Relaxed structures from a DFT study of the CsCl-type NiAl(110) / 3.4 F atoms per nm² / CsCl-type NiAl(110) junction

They can include metastable forms and reference structures, such as a clean host or a free molecule. Learned potentials proposed many of the starting structures, and made any amorphous part.

The stack (Al48F2Ni48), relaxed in r2SCAN under constraints:
98
Lattice="7.0148 0 0 2.3382 8.267 0 0 0 32" pbc="T T F"
Ni 3.507 0 6.5
Al 5.846 0.827 6.5
Ni 1.169 1.653 6.5
Al 3.507 2.48 6.5
Ni 5.846 3.307 6.5
Al 1.169 4.133 6.5
Ni 3.507 4.96 6.5
Al 5.846 5.787 6.5
Ni 8.184 6.614 6.5
Al 3.507 7.44 6.5
Ni 0 0 8.525
Al 2.338 0.827 8.525
Ni 4.676 1.653 8.525
Al 7.015 2.48 8.525
Ni 2.338 3.307 8.525
Al 4.676 4.133 8.525
Ni 7.015 4.96 8.525
Al 2.338 5.787 8.525
Ni 4.676 6.614 8.525
Al 7.015 7.44 8.525
Al 5.852 0.832 10.51
Ni 1.187 1.639 10.546
Al 3.501 2.489 10.544
Ni 5.85 3.318 10.539
Al 5.847 5.789 10.523
Al 3.511 7.443 10.532
Ni 3.502 0.023 10.569
Al 1.176 4.138 10.556
Ni 3.49 4.98 10.559
Ni 8.204 6.602 10.551
Ni 6.996 0.052 12.487
Ni 4.72 1.662 12.508
Al 7.036 2.483 12.53
Ni 4.684 6.561 12.495
Al 7.019 7.439 12.534
Ni 2.35 3.319 12.571
Al 4.671 4.129 12.55
Ni 6.969 4.958 12.563
Al 2.328 0.759 12.667
Al 2.343 5.867 12.695
Al 3.554 2.431 14.531
Ni 5.843 3.226 14.512
Ni 3.484 7.455 14.529
F 6.912 7.574 14.514
Al 5.934 0.672 14.619
Ni 1.16 1.721 14.588
Al 8.176 4.141 14.554
Ni 3.559 4.911 14.618
Al 5.781 5.988 14.621
F 7.557 5.629 15.635
Al 2.483 0.717 16.403
Al 2.218 5.954 16.435
Ni 2.46 3.286 16.524
Ni 0.145 0.115 16.622
Ni 4.773 1.757 16.569
Al 7.082 2.559 16.577
Al 4.791 4.17 16.562
Ni 4.483 6.574 16.577
Al 5.943 5.869 18.429
Ni 3.627 0.03 18.456
Al 5.933 0.874 18.532
Ni 1.3 1.719 18.511
Al 3.598 2.521 18.549
Al 1.22 4.209 18.488
Ni 3.511 5.025 18.498
Ni 5.912 3.37 18.582
Ni 8.315 6.698 18.602
Al 3.611 7.522 18.589
Al 2.453 0.893 20.532
Al 7.122 2.55 20.549
Ni 2.422 3.381 20.526
Al 4.749 4.221 20.543
Ni 7.082 5.041 20.506
Al 7.096 7.521 20.54
Ni 0.092 0.071 20.58
Ni 4.791 1.742 20.558
Al 2.429 5.853 20.563
Ni 4.783 6.682 20.565
Ni 3.603 0.078 22.565
Al 5.941 0.904 22.565
Ni 1.265 1.731 22.565
Al 3.603 2.558 22.565
Ni 5.941 3.384 22.565
Al 1.265 4.211 22.565
Ni 3.603 5.038 22.565
Al 5.941 5.864 22.565
Ni 8.28 6.691 22.565
Al 3.603 7.518 22.565
Ni 0.096 0.078 24.59
Al 2.434 0.904 24.59
Ni 4.772 1.731 24.59
Al 7.11 2.558 24.59
Ni 2.434 3.384 24.59
Al 4.772 4.211 24.59
Ni 7.11 5.038 24.59
Al 2.434 5.864 24.59
Ni 4.772 6.691 24.59
Al 7.11 7.518 24.59

The stack (Al48F2Ni48), relaxed in r2SCAN under constraints:
98
Lattice="7.0148 0 0 2.3382 8.267 0 0 0 32" pbc="T T F"
Ni 3.507 0 6.5
Al 5.846 0.827 6.5
Ni 1.169 1.653 6.5
Al 3.507 2.48 6.5
Ni 5.846 3.307 6.5
Al 1.169 4.133 6.5
Ni 3.507 4.96 6.5
Al 5.846 5.787 6.5
Ni 8.184 6.614 6.5
Al 3.507 7.44 6.5
Ni 0 0 8.525
Al 2.338 0.827 8.525
Ni 4.676 1.653 8.525
Al 7.015 2.48 8.525
Ni 2.338 3.307 8.525
Al 4.676 4.133 8.525
Ni 7.015 4.96 8.525
Al 2.338 5.787 8.525
Ni 4.676 6.614 8.525
Al 7.015 7.44 8.525
Al 5.842 0.819 10.545
Ni 1.161 1.653 10.542
Al 3.514 2.477 10.535
Ni 5.852 3.282 10.549
Al 1.172 4.13 10.549
Ni 3.515 4.943 10.541
Al 5.852 5.777 10.532
Al 3.494 7.437 10.513
Ni 8.161 6.633 10.552
Ni 5.855 8.252 10.575
Al 2.333 0.835 12.54
Ni 4.702 1.693 12.545
Ni 7.023 4.947 12.544
Al 2.332 5.775 12.524
Ni 4.608 6.609 12.471
Ni 2.326 8.223 12.54
Al 7.057 2.469 12.601
Ni 2.417 3.315 12.576
Al 4.725 4.17 12.582
Al 6.942 7.403 12.685
F 2.44 0.702 14.519
Al 5.899 0.818 14.539
Al 8.13 4.185 14.542
Ni 3.525 4.961 14.533
Ni 5.854 5.885 14.519
Ni 5.791 3.301 14.61
Ni 8.33 6.629 14.562
Al 3.688 7.422 14.625
Al 3.451 2.375 14.666
F 1.77 2.603 15.648
Al 6.809 7.407 16.363
Al 7.146 2.37 16.541
Ni 6.87 4.911 16.527
Ni 4.873 1.625 16.56
Al 4.578 4.041 16.567
Al 2.254 5.654 16.582
Ni 4.558 6.416 16.616
Ni 9.218 8.121 16.578
Al 3.399 2.343 18.428
Ni 5.736 8.183 18.44
Ni 5.811 3.178 18.541
Al 8.119 4.024 18.517
Ni 8.044 6.507 18.505
Al 3.419 7.34 18.534
Al 5.745 0.685 18.575
Ni 1.041 1.513 18.62
Ni 3.439 4.841 18.594
Al 5.756 5.686 18.575
Al 2.264 0.69 20.547
Ni 2.269 3.176 20.514
Al 6.901 7.324 20.537
Ni 4.575 1.533 20.561
Al 6.925 2.358 20.578
Al 4.595 3.995 20.562
Ni 6.925 4.831 20.553
Al 2.227 5.667 20.555
Ni 4.558 6.472 20.576
Ni 9.264 8.145 20.579
Al 5.752 0.695 22.576
Ni 1.075 1.521 22.576
Al 3.414 2.348 22.576
Ni 5.752 3.175 22.576
Al 8.09 4.002 22.576
Ni 3.414 4.828 22.576
Al 5.752 5.655 22.576
Ni 8.09 6.482 22.576
Al 3.414 7.308 22.576
Ni 5.752 8.135 22.576
Al 2.244 0.695 24.601
Ni 4.583 1.521 24.601
Al 6.921 2.348 24.601
Ni 2.244 3.175 24.601
Al 4.583 4.002 24.601
Ni 6.921 4.828 24.601
Al 2.244 5.655 24.601
Ni 4.583 6.482 24.601
Al 6.921 7.308 24.601
Ni 9.259 8.135 24.601

The stack (Al48F2Ni48), relaxed in r2SCAN under constraints:
98
Lattice="7.0148 0 0 2.3382 8.267 0 0 0 32" pbc="T T F"
Ni 3.507 0 6.5
Al 5.846 0.827 6.5
Ni 1.169 1.653 6.5
Al 3.507 2.48 6.5
Ni 5.846 3.307 6.5
Al 1.169 4.133 6.5
Ni 3.507 4.96 6.5
Al 5.846 5.787 6.5
Ni 8.184 6.614 6.5
Al 3.507 7.44 6.5
Ni 0 0 8.525
Al 2.338 0.827 8.525
Ni 4.676 1.653 8.525
Al 7.015 2.48 8.525
Ni 2.338 3.307 8.525
Al 4.676 4.133 8.525
Ni 7.015 4.96 8.525
Al 2.338 5.787 8.525
Ni 4.676 6.614 8.525
Al 7.015 7.44 8.525
Al 5.855 0.826 10.531
Ni 1.166 1.637 10.542
Al 3.51 2.481 10.543
Ni 5.855 3.303 10.541
Al 1.176 4.13 10.538
Al 5.83 5.785 10.519
Al 3.495 7.438 10.543
Ni 5.842 8.264 10.546
Ni 3.478 4.968 10.568
Ni 8.197 6.608 10.562
Ni 4.748 1.655 12.54
Ni 6.957 4.986 12.484
Ni 4.62 6.566 12.514
Al 6.999 7.444 12.544
Ni 7.029 0.054 12.57
Al 2.37 0.827 12.566
Al 7.053 2.539 12.571
Ni 2.364 3.294 12.554
Al 4.687 4.117 12.552
Al 2.259 5.762 12.702
Ni 1.155 1.701 14.524
Al 3.476 2.497 14.548
Ni 8.2 4.245 14.534
F 6.812 7.488 14.515
Ni 5.846 3.197 14.6
Ni 3.681 5.014 14.567
Al 6.07 5.716 14.634
Al 3.6 7.478 14.58
Al 5.771 0.695 14.673
F 8.882 7.458 15.619
Al 2.166 5.717 16.4
Al 2.375 0.709 16.491
Ni 4.619 1.752 16.585
Al 7.009 2.309 16.57
Ni 2.273 3.196 16.55
Al 4.626 4.089 16.584
Ni 6.974 4.716 16.628
Ni 4.642 6.468 16.565
Al 5.794 0.654 18.443
Ni 3.391 4.911 18.512
Al 5.807 5.678 18.534
Al 3.442 7.347 18.484
Ni 5.825 8.135 18.468
Ni 1.139 1.519 18.588
Al 3.441 2.377 18.565
Ni 5.802 3.168 18.573
Al 8.134 3.991 18.588
Ni 8.129 6.436 18.59
Al 2.303 0.676 20.548
Ni 4.637 1.524 20.533
Al 4.602 4.012 20.547
Al 6.946 7.315 20.544
Ni 9.292 8.131 20.531
Al 6.955 2.336 20.572
Ni 2.278 3.16 20.579
Ni 6.933 4.823 20.571
Al 2.272 5.655 20.572
Ni 4.604 6.482 20.557
Al 5.782 0.69 22.575
Ni 1.105 1.517 22.575
Al 3.443 2.343 22.575
Ni 5.782 3.17 22.575
Al 8.12 3.997 22.575
Ni 3.443 4.823 22.575
Al 5.782 5.65 22.575
Ni 8.12 6.477 22.575
Al 3.443 7.304 22.575
Ni 5.782 8.13 22.575
Al 2.274 0.69 24.6
Ni 4.613 1.517 24.6
Al 6.951 2.343 24.6
Ni 2.274 3.17 24.6
Al 4.613 3.997 24.6
Ni 6.951 4.823 24.6
Al 2.274 5.65 24.6
Ni 4.613 6.477 24.6
Al 6.951 7.304 24.6
Ni 9.289 8.13 24.6

The stack (Al49F2Ni49), relaxed in r2SCAN under constraints:
100
Lattice="7.0148 0 0 2.3382 8.267 0 0 0 32" pbc="T T F"
Ni 3.507 0 6.5
Al 5.846 0.827 6.5
Ni 1.169 1.653 6.5
Al 3.507 2.48 6.5
Ni 5.846 3.307 6.5
Al 1.169 4.133 6.5
Ni 3.507 4.96 6.5
Al 5.846 5.787 6.5
Ni 8.184 6.614 6.5
Al 3.507 7.44 6.5
Ni 0 0 8.525
Al 2.338 0.827 8.525
Ni 4.676 1.653 8.525
Al 7.015 2.48 8.525
Ni 2.338 3.307 8.525
Al 4.676 4.133 8.525
Ni 7.015 4.96 8.525
Al 2.338 5.787 8.525
Ni 4.676 6.614 8.525
Al 7.015 7.44 8.525
Ni 1.165 1.656 10.535
Al 3.502 2.472 10.544
Al 8.169 4.124 10.544
Ni 3.508 4.939 10.543
Al 5.84 5.768 10.528
Ni 8.166 6.612 10.533
Al 3.495 7.434 10.549
Ni 5.85 8.252 10.529
Al 5.848 0.809 10.564
Ni 5.826 3.288 10.565
Al 2.314 0.812 12.524
Ni 6.98 4.931 12.545
Al 2.329 5.756 12.518
Ni 4.681 6.58 12.507
Ni 4.652 1.628 12.561
Al 6.997 2.457 12.563
Ni 2.325 3.288 12.571
Al 4.687 4.14 12.626
Al 6.975 7.399 12.608
Ni 9.336 8.217 12.641
Ni 3.462 0.089 14.52
Ni 1.192 1.642 14.543
Ni 3.388 4.914 14.546
Ni 8.178 6.445 14.463
Al 5.848 0.841 14.578
Al 3.51 2.494 14.585
Ni 5.862 3.265 14.636
Al 8.114 4.106 14.578
Ni 5.781 5.815 14.634
Al 3.633 7.333 14.566
F 5.952 0.008 16.237
Al 4.734 4.404 16.538
F 3.42 7.34 16.516
Al 6.698 7.314 16.526
Al 2.404 0.953 16.615
Al 7.071 2.527 16.637
Ni 2.36 3.398 16.631
Al 2.332 5.792 16.644
Ni 4.62 2.024 16.694
Ni 7.114 4.995 16.652
Ni 3.535 0.066 18.63
Ni 5.841 3.366 18.608
Al 5.845 0.885 18.666
Ni 1.191 1.671 18.663
Al 3.501 2.554 18.698
Al 8.173 4.162 18.68
Ni 3.481 5.018 18.693
Al 5.819 5.835 18.667
Ni 8.149 6.614 18.727
Al 3.511 7.489 18.687
Ni 6.99 0.032 20.69
Al 2.33 0.862 20.696
Ni 4.655 1.674 20.704
Al 6.995 2.519 20.68
Ni 2.323 3.342 20.685
Al 4.671 4.161 20.69
Ni 6.994 4.997 20.691
Al 2.319 5.817 20.71
Ni 4.659 6.646 20.705
Al 6.99 7.478 20.696
Ni 3.493 0.036 22.713
Al 5.831 0.863 22.713
Ni 1.154 1.69 22.713
Al 3.493 2.516 22.713
Ni 5.831 3.343 22.713
Al 8.169 4.17 22.713
Ni 3.493 4.996 22.713
Al 5.831 5.823 22.713
Ni 8.169 6.65 22.713
Al 3.493 7.476 22.713
Ni 7 0.036 24.738
Al 2.324 0.863 24.738
Ni 4.662 1.69 24.738
Al 7 2.516 24.738
Ni 2.324 3.343 24.738
Al 4.662 4.17 24.738
Ni 7 4.996 24.738
Al 2.324 5.823 24.738
Ni 4.662 6.65 24.738
Al 7 7.476 24.738

The stack (Al48F2Ni48), relaxed in r2SCAN under constraints:
98
Lattice="7.0148 0 0 2.3382 8.267 0 0 0 32" pbc="T T F"
Ni 3.507 0 6.5
Al 5.846 0.827 6.5
Ni 1.169 1.653 6.5
Al 3.507 2.48 6.5
Ni 5.846 3.307 6.5
Al 1.169 4.133 6.5
Ni 3.507 4.96 6.5
Al 5.846 5.787 6.5
Ni 8.184 6.614 6.5
Al 3.507 7.44 6.5
Ni 0 0 8.525
Al 2.338 0.827 8.525
Ni 4.676 1.653 8.525
Al 7.015 2.48 8.525
Ni 2.338 3.307 8.525
Al 4.676 4.133 8.525
Ni 7.015 4.96 8.525
Al 2.338 5.787 8.525
Ni 4.676 6.614 8.525
Al 7.015 7.44 8.525
Al 5.854 0.82 10.502
Al 3.501 2.484 10.543
Ni 5.833 3.327 10.539
Al 1.173 4.13 10.527
Ni 8.17 6.609 10.531
Ni 3.487 0.004 10.566
Ni 1.195 1.633 10.559
Ni 3.519 4.953 10.552
Al 5.836 5.786 10.567
Al 3.511 7.444 10.56
Ni 4.736 1.618 12.439
Al 7.027 2.489 12.529
Ni 2.318 3.367 12.546
Al 2.334 5.824 12.517
Ni 6.972 0.047 12.561
Ni 7.056 4.937 12.573
Ni 4.662 6.618 12.605
Al 6.982 7.42 12.552
Al 2.364 0.904 12.714
Al 4.673 4.061 12.659
Al 5.652 0.796 14.542
Ni 3.694 2.448 14.475
Ni 3.483 5.068 14.521
Ni 8.14 6.598 14.526
Al 5.825 5.629 14.61
Al 3.4 7.478 14.571
Al 1.346 4.133 14.656
Ni 5.786 8.089 14.653
F 1.255 2.459 15.536
F 6.601 3.963 15.507
Al 2.198 0.778 16.508
Al 4.021 3.896 16.503
Ni 4.496 6.488 16.524
Ni 4.523 1.443 16.605
Al 6.72 2.359 16.618
Ni 2.128 5.61 16.598
Al 6.946 7.152 16.595
Ni 9.183 8.158 16.575
Al 8.054 4.017 18.474
Al 5.682 5.585 18.499
Al 3.313 7.252 18.533
Ni 5.655 8.069 18.518
Al 5.636 0.642 18.61
Ni 0.941 1.492 18.56
Al 3.289 2.288 18.589
Ni 5.611 3.133 18.574
Ni 3.37 4.803 18.625
Ni 8.025 6.452 18.635
Al 2.148 0.646 20.574
Ni 4.484 1.494 20.61
Al 6.821 2.317 20.585
Ni 2.131 3.134 20.58
Al 4.489 3.964 20.603
Ni 6.835 4.788 20.557
Al 2.155 5.611 20.611
Ni 4.49 6.44 20.573
Al 6.816 7.268 20.588
Ni 9.173 8.098 20.585
Al 5.651 0.649 22.606
Ni 0.974 1.476 22.606
Al 3.312 2.302 22.606
Ni 5.651 3.129 22.606
Al 7.989 3.956 22.606
Ni 3.312 4.782 22.606
Al 5.651 5.609 22.606
Ni 7.989 6.436 22.606
Al 3.312 7.263 22.606
Ni 5.651 8.089 22.606
Al 2.143 0.649 24.631
Ni 4.481 1.476 24.631
Al 6.82 2.302 24.631
Ni 2.143 3.129 24.631
Al 4.481 3.956 24.631
Ni 6.82 4.782 24.631
Al 2.143 5.609 24.631
Ni 4.481 6.436 24.631
Al 6.82 7.263 24.631
Ni 9.158 8.089 24.631

The stack (Al49F2Ni49), relaxed in r2SCAN under constraints:
100
Lattice="7.0148 0 0 2.3382 8.267 0 0 0 32" pbc="T T F"
Ni 3.507 0 6.5
Al 5.846 0.827 6.5
Ni 1.169 1.653 6.5
Al 3.507 2.48 6.5
Ni 5.846 3.307 6.5
Al 1.169 4.133 6.5
Ni 3.507 4.96 6.5
Al 5.846 5.787 6.5
Ni 8.184 6.614 6.5
Al 3.507 7.44 6.5
Ni 0 0 8.525
Al 2.338 0.827 8.525
Ni 4.676 1.653 8.525
Al 7.015 2.48 8.525
Ni 2.338 3.307 8.525
Al 4.676 4.133 8.525
Ni 7.015 4.96 8.525
Al 2.338 5.787 8.525
Ni 4.676 6.614 8.525
Al 7.015 7.44 8.525
Al 5.845 0.833 10.504
Ni 8.157 6.608 10.532
Al 3.51 7.428 10.501
Ni 1.17 1.661 10.557
Al 3.523 2.484 10.55
Ni 5.845 3.322 10.552
Al 8.174 4.143 10.555
Ni 3.5 4.95 10.56
Al 5.844 5.782 10.552
Ni 5.881 8.258 10.564
Ni 9.314 8.208 12.39
Al 2.367 0.823 12.508
Ni 4.81 1.692 12.52
Ni 4.599 6.63 12.495
Al 7.047 2.508 12.575
Ni 2.363 3.315 12.552
Al 4.678 4.18 12.624
Ni 6.985 4.952 12.609
Al 2.298 5.778 12.578
Al 6.965 7.391 12.671
F 2.79 0.797 14.358
Al 5.743 0.788 14.628
Al 3.473 2.479 14.646
Ni 5.748 3.308 14.638
Al 8.102 4.069 14.631
Ni 3.393 4.857 14.629
Ni 5.743 5.851 14.623
Ni 8.166 6.53 14.631
Al 3.584 7.238 14.631
F 0.578 0.745 14.68
Al 4.656 4.19 16.643
Ni 6.967 4.944 16.644
Al 6.907 7.404 16.559
Ni 4.713 1.675 16.703
Al 6.999 2.498 16.703
Ni 2.345 3.261 16.694
Al 2.273 5.761 16.683
Ni 4.571 6.663 16.749
Al 2.335 0.816 16.832
Ni 9.263 8.2 16.887
Ni 1.109 1.652 18.734
Al 3.482 2.472 18.735
Ni 5.795 3.31 18.702
Al 8.136 4.13 18.7
Ni 3.464 4.939 18.689
Al 5.803 5.772 18.709
Ni 8.11 6.596 18.716
Ni 5.853 8.231 18.748
Al 5.793 0.825 18.765
Al 3.467 7.414 18.779
Al 2.298 0.814 20.746
Ni 2.29 3.297 20.742
Al 4.63 4.121 20.746
Ni 6.971 4.947 20.739
Al 2.292 5.77 20.742
Ni 4.625 1.635 20.775
Al 6.966 2.476 20.75
Ni 4.635 6.592 20.773
Al 6.977 7.418 20.763
Ni 9.316 8.259 20.783
Al 5.802 0.813 22.774
Ni 1.125 1.639 22.774
Al 3.463 2.466 22.774
Ni 5.802 3.293 22.774
Al 8.14 4.119 22.774
Ni 3.463 4.946 22.774
Al 5.802 5.773 22.774
Ni 8.14 6.599 22.774
Al 3.463 7.426 22.774
Ni 5.802 8.253 22.774
Al 2.294 0.813 24.799
Ni 4.633 1.639 24.799
Al 6.971 2.466 24.799
Ni 2.294 3.293 24.799
Al 4.633 4.119 24.799
Ni 6.971 4.946 24.799
Al 2.294 5.773 24.799
Ni 4.633 6.599 24.799
Al 6.971 7.426 24.799
Ni 9.309 8.253 24.799

The stack (Al48F2Ni48), relaxed in r2SCAN under constraints:
98
Lattice="7.0148 0 0 2.3382 8.267 0 0 0 32" pbc="T T F"
Ni 3.507 0 6.5
Al 5.846 0.827 6.5
Ni 1.169 1.653 6.5
Al 3.507 2.48 6.5
Ni 5.846 3.307 6.5
Al 1.169 4.133 6.5
Ni 3.507 4.96 6.5
Al 5.846 5.787 6.5
Ni 8.184 6.614 6.5
Al 3.507 7.44 6.5
Ni 0 0 8.525
Al 2.338 0.827 8.525
Ni 4.676 1.653 8.525
Al 7.015 2.48 8.525
Ni 2.338 3.307 8.525
Al 4.676 4.133 8.525
Ni 7.015 4.96 8.525
Al 2.338 5.787 8.525
Ni 4.676 6.614 8.525
Al 7.015 7.44 8.525
Al 5.859 0.816 10.504
Al 3.514 2.473 10.506
Al 8.178 4.13 10.546
Ni 3.51 4.972 10.518
Al 5.831 5.791 10.531
Ni 8.16 6.625 10.546
Al 3.498 7.439 10.525
Ni 1.166 1.672 10.618
Ni 5.871 3.293 10.585
Ni 5.859 8.251 10.569
Ni 4.699 1.63 12.432
Ni 2.405 3.278 12.444
Ni 6.957 4.999 12.479
Al 2.284 5.712 12.539
Ni 4.598 6.592 12.545
Ni 9.334 8.236 12.482
Al 2.327 0.78 12.597
Al 4.673 4.107 12.553
Al 6.995 7.466 12.709
Al 6.986 2.456 12.763
Ni 5.687 0.553 14.541
F 2.382 1.139 14.542
Al 3.898 2.375 14.547
F 7.307 2.7 14.544
Ni 3.417 4.814 14.55
Al 5.731 5.697 14.544
Ni 8.072 6.199 14.548
Al 3.232 7.319 14.546
Al 6.995 2.461 16.327
Al 7 7.471 16.385
Al 2.334 0.786 16.494
Al 4.681 4.111 16.544
Ni 4.603 6.596 16.547
Ni 2.418 3.284 16.641
Ni 6.962 5.006 16.608
Al 2.289 5.719 16.56
Ni 9.337 8.244 16.608
Ni 4.71 1.631 16.657
Ni 1.173 1.679 18.458
Ni 5.884 3.295 18.498
Al 1.174 4.134 18.544
Ni 8.161 6.632 18.545
Ni 5.864 8.251 18.516
Al 5.863 0.821 18.6
Al 3.527 2.475 18.589
Ni 3.515 4.976 18.575
Al 5.834 5.794 18.562
Al 3.497 7.445 18.571
Al 2.338 0.832 20.55
Ni 4.683 1.658 20.608
Al 7.03 2.479 20.558
Ni 2.352 3.315 20.581
Al 4.695 4.132 20.573
Ni 7.022 4.956 20.564
Al 2.334 5.792 20.579
Ni 4.674 6.618 20.574
Al 7.01 7.441 20.58
Ni 2.34 8.265 20.601
Al 5.848 0.824 22.597
Ni 1.171 1.651 22.597
Al 3.509 2.477 22.597
Ni 5.848 3.304 22.597
Al 1.171 4.131 22.597
Ni 3.509 4.957 22.597
Al 5.848 5.784 22.597
Ni 8.186 6.611 22.597
Al 3.509 7.438 22.597
Ni 5.848 8.264 22.597
Al 2.34 0.824 24.622
Ni 4.678 1.651 24.622
Al 7.017 2.477 24.622
Ni 2.34 3.304 24.622
Al 4.678 4.131 24.622
Ni 7.017 4.957 24.622
Al 2.34 5.784 24.622
Ni 4.678 6.611 24.622
Al 7.017 7.438 24.622
Ni 2.34 8.264 24.622

The stack (Al49F2Ni49), relaxed in r2SCAN under constraints:
100
Lattice="7.0148 0 0 2.3382 8.267 0 0 0 32" pbc="T T F"
Ni 3.507 0 6.5
Al 5.846 0.827 6.5
Ni 1.169 1.653 6.5
Al 3.507 2.48 6.5
Ni 5.846 3.307 6.5
Al 1.169 4.133 6.5
Ni 3.507 4.96 6.5
Al 5.846 5.787 6.5
Ni 8.184 6.614 6.5
Al 3.507 7.44 6.5
Ni 0 0 8.525
Al 2.338 0.827 8.525
Ni 4.676 1.653 8.525
Al 7.015 2.48 8.525
Ni 2.338 3.307 8.525
Al 4.676 4.133 8.525
Ni 7.015 4.96 8.525
Al 2.338 5.787 8.525
Ni 4.676 6.614 8.525
Al 7.015 7.44 8.525
Al 5.85 0.808 10.539
Ni 1.161 1.649 10.5
Al 3.494 2.481 10.549
Ni 5.823 3.296 10.519
Al 5.852 5.785 10.527
Al 3.5 7.435 10.542
Al 1.176 4.134 10.552
Ni 3.516 4.957 10.554
Ni 8.177 6.627 10.572
Ni 5.862 8.251 10.585
Al 2.31 0.819 12.52
Ni 4.709 1.659 12.516
Al 6.985 2.509 12.493
Ni 7.009 4.969 12.521
Ni 4.665 6.595 12.521
Ni 2.344 3.265 12.638
Al 4.717 4.158 12.59
Al 2.343 5.764 12.567
Ni 9.328 8.237 12.596
Al 6.965 7.396 12.719
Ni 0.94 1.668 14.406
Al 5.837 0.772 14.628
Al 3.529 2.535 14.551
Ni 5.791 3.233 14.647
Al 8.107 4.199 14.555
Ni 3.596 5.005 14.566
Ni 5.925 5.839 14.605
Al 3.669 7.402 14.593
Ni 8.344 6.593 14.656
F 3.33 0.724 15.06
F 2.692 2.568 16.222
Ni 0.199 0.008 16.599
Al 7.2 2.507 16.643
Al 4.824 4.135 16.649
Al 7.136 7.365 16.63
Al 2.451 0.75 16.728
Ni 7.114 4.968 16.651
Al 2.456 5.704 16.66
Ni 4.747 6.53 16.715
Ni 5.074 1.599 16.868
Ni 3.665 0.007 18.628
Al 3.68 2.45 18.738
Ni 6.009 3.275 18.692
Al 1.328 4.085 18.657
Ni 3.669 4.929 18.714
Al 5.996 5.764 18.71
Ni 8.334 6.545 18.685
Al 3.646 7.387 18.708
Al 6.032 0.734 18.767
Ni 1.285 1.59 18.761
Al 2.506 0.771 20.728
Al 7.161 2.439 20.745
Ni 2.485 3.266 20.706
Al 4.83 4.086 20.735
Ni 7.159 4.896 20.723
Al 2.479 5.738 20.729
Ni 4.819 6.557 20.728
Al 7.16 7.385 20.716
Ni 4.835 1.603 20.763
Ni 2.509 8.221 20.751
Al 5.997 0.773 22.751
Ni 1.32 1.6 22.751
Al 3.658 2.427 22.751
Ni 5.997 3.253 22.751
Al 1.32 4.08 22.751
Ni 3.658 4.907 22.751
Al 5.997 5.734 22.751
Ni 8.335 6.56 22.751
Al 3.658 7.387 22.751
Ni 5.997 8.214 22.751
Al 2.489 0.773 24.776
Ni 4.827 1.6 24.776
Al 7.166 2.427 24.776
Ni 2.489 3.253 24.776
Al 4.827 4.08 24.776
Ni 7.166 4.907 24.776
Al 2.489 5.734 24.776
Ni 4.827 6.56 24.776
Al 7.166 7.387 24.776
Ni 2.489 8.214 24.776

The stack (Al48F2Ni48), relaxed in r2SCAN under constraints:
98
Lattice="7.0148 0 0 2.3382 8.267 0 0 0 32" pbc="T T F"
Ni 3.507 0 6.5
Al 5.846 0.827 6.5
Ni 1.169 1.653 6.5
Al 3.507 2.48 6.5
Ni 5.846 3.307 6.5
Al 1.169 4.133 6.5
Ni 3.507 4.96 6.5
Al 5.846 5.787 6.5
Ni 8.184 6.614 6.5
Al 3.507 7.44 6.5
Ni 0 0 8.525
Al 2.338 0.827 8.525
Ni 4.676 1.653 8.525
Al 7.015 2.48 8.525
Ni 2.338 3.307 8.525
Al 4.676 4.133 8.525
Ni 7.015 4.96 8.525
Al 2.338 5.787 8.525
Ni 4.676 6.614 8.525
Al 7.015 7.44 8.525
Ni 1.173 1.665 10.532
Al 3.519 2.48 10.542
Ni 5.855 3.302 10.547
Ni 3.506 4.966 10.545
Al 5.838 5.784 10.542
Ni 8.172 6.602 10.541
Ni 5.846 8.261 10.525
Al 5.85 0.822 10.564
Al 1.172 4.132 10.554
Al 3.497 7.444 10.562
Al 2.329 0.837 12.526
Ni 7 0.007 12.639
Ni 4.674 1.653 12.6
Al 7.028 2.475 12.57
Ni 2.379 3.291 12.583
Al 4.689 4.138 12.557
Ni 6.985 4.962 12.575
Al 2.33 5.786 12.551
Ni 4.688 6.613 12.586
Al 7.009 7.43 12.559
Ni 3.452 0.033 14.462
Ni 5.914 3.338 14.534
Ni 3.483 4.966 14.512
Ni 8.14 6.547 14.515
Ni 1.242 1.673 14.568
Al 1.188 4.127 14.552
Al 3.502 7.44 14.596
Al 5.796 0.785 14.656
Al 3.62 2.535 14.689
Al 5.778 5.828 14.791
Al 2.666 0.809 16.591
F 5.955 0.82 16.591
Al 6.921 2.556 16.591
Ni 2.258 3.203 16.583
Ni 4.68 4.162 16.595
Ni 7.129 4.956 16.584
Al 2.437 5.643 16.591
F 3.236 7.4 16.592
Al 5.781 5.827 18.382
Al 5.8 0.787 18.524
Al 3.622 2.54 18.485
Ni 1.245 1.676 18.611
Ni 5.918 3.336 18.65
Al 1.19 4.129 18.617
Al 3.503 7.443 18.582
Ni 3.456 0.033 18.718
Ni 3.483 4.973 18.674
Ni 8.142 6.547 18.667
Ni 7.004 0.007 20.556
Al 2.33 0.838 20.645
Ni 4.673 1.651 20.583
Al 7.028 2.475 20.608
Ni 2.375 3.295 20.597
Al 4.691 4.137 20.617
Ni 6.991 4.959 20.606
Al 2.333 5.787 20.628
Ni 4.693 6.615 20.596
Al 7.014 7.429 20.615
Al 5.848 0.824 22.623
Ni 1.171 1.651 22.623
Al 3.51 2.478 22.623
Ni 5.848 3.304 22.623
Al 1.171 4.131 22.623
Ni 3.51 4.958 22.623
Al 5.848 5.785 22.623
Ni 8.186 6.611 22.623
Al 3.51 7.438 22.623
Ni 5.848 8.265 22.623
Al 2.341 0.824 24.648
Ni 4.679 1.651 24.648
Al 7.017 2.478 24.648
Ni 2.341 3.304 24.648
Al 4.679 4.131 24.648
Ni 7.017 4.958 24.648
Al 2.341 5.785 24.648
Ni 4.679 6.611 24.648
Al 7.017 7.438 24.648
Ni 2.341 8.265 24.648
